Relaxed structures: MnIr4

Films of MnIr4 with (110) faces were cut to different thicknesses. Each has the bulk's composition, and bare surfaces. Indices refer to the conventional cell of the ordered crystal (I4/m). On the cubic axes of the simpler crystal in which Mn and Ir aren't told apart, (110) is of the type {210}. The in-plane lattice was held at the bulk's, and all atoms relaxed.

The (110) surface of MnIr4 (I4/m), 4.2 Å film, spin-polarized, not the ground state, relaxed in r2SCAN:
5
Lattice="4.6877 -0.013 0 -1.5668 3.5109 0 0 0 16.3661" pbc="T T F"
Ir 2.419 3.184 6.687
Ir 1.578 0.704 7.323
Mn -0.783 1.755 8.183
Ir 1.543 2.794 9.044
Ir 0.702 0.313 9.679

The (110) surface of MnIr4 (I4/m), 4.2 Å film, spin-polarized, not the ground state, relaxed in PBEsol:
5
Lattice="4.633 -0.0001 0 -1.5391 3.4486 0 0 0 16.3661" pbc="T T F"
Ir 2.414 3.145 6.672
Ir 1.562 0.697 7.344
Mn -0.77 1.724 8.183
Ir 1.532 2.751 9.022
Ir 0.68 0.304 9.694

The (110) surface of MnIr4 (I4/m), 8.5 Å film, spin-polarized, not the ground state, relaxed in r2SCAN:
10
Lattice="4.6877 -0.013 0 -1.5668 3.5109 0 0 0 20.5968" pbc="T T F"
Ir 2.469 3.207 6.671
Ir 1.623 0.724 7.215
Mn -0.728 1.78 8.153
Ir 1.532 2.789 9.004
Ir 0.796 0.355 9.94
Ir 3.108 1.387 10.657
Ir 0.806 2.465 11.593
Mn 3.065 3.473 12.444
Ir 2.281 1.018 13.382
Ir -0.132 2.046 13.926

The (110) surface of MnIr4 (I4/m), 8.5 Å film, spin-polarized, not the ground state, relaxed in PBEsol:
10
Lattice="4.633 -0.0001 0 -1.5391 3.4486 0 0 0 20.5968" pbc="T T F"
Ir 2.438 3.156 6.676
Ir 1.589 0.709 7.304
Mn -0.741 1.737 8.173
Ir 1.532 2.751 9.012
Ir 0.762 0.34 9.888
Ir 3.101 1.384 10.709
Ir 0.793 2.422 11.585
Mn 3.065 3.436 12.424
Ir 2.275 1.015 13.292
Ir -0.113 2.017 13.921

The (110) surface of MnIr4 (I4/m), 12.7 Å film, spin-polarized, not the ground state, relaxed in r2SCAN:
15
Lattice="4.6877 -0.013 0 -1.5668 3.5109 0 0 0 24.8276" pbc="T T F"
Ir 2.454 3.2 6.658
Ir 1.609 0.718 7.205
Mn -0.727 1.781 8.115
Ir 1.527 2.787 8.993
Ir 0.773 0.345 9.911
Ir 3.097 1.382 10.66
Ir 0.798 2.461 11.554
Mn 0 0 12.414
Ir 2.323 1.037 13.274
Ir 0.023 2.116 14.167
Ir 2.348 3.153 14.917
Ir 1.594 0.711 15.834
Mn 3.847 1.717 16.713
Ir 1.512 2.78 17.623
Ir 0.667 0.298 18.169

The (110) surface of MnIr4 (I4/m), 12.7 Å film, spin-polarized, not the ground state, relaxed in PBEsol:
15
Lattice="4.633 -0.0001 0 -1.5391 3.4486 0 0 0 24.8276" pbc="T T F"
Ir 2.427 3.151 6.682
Ir 1.585 0.708 7.308
Mn -0.733 1.74 8.147
Ir 1.524 2.748 9.018
Ir 0.75 0.335 9.89
Ir 3.095 1.381 10.717
Ir 0.762 2.408 11.586
Mn 0 0 12.414
Ir 2.332 1.041 13.242
Ir -0.001 2.067 14.11
Ir 2.344 3.114 14.937
Ir 1.57 0.701 15.81
Mn 3.827 1.708 16.68
Ir 1.509 2.741 17.52
Ir 0.667 0.298 18.146
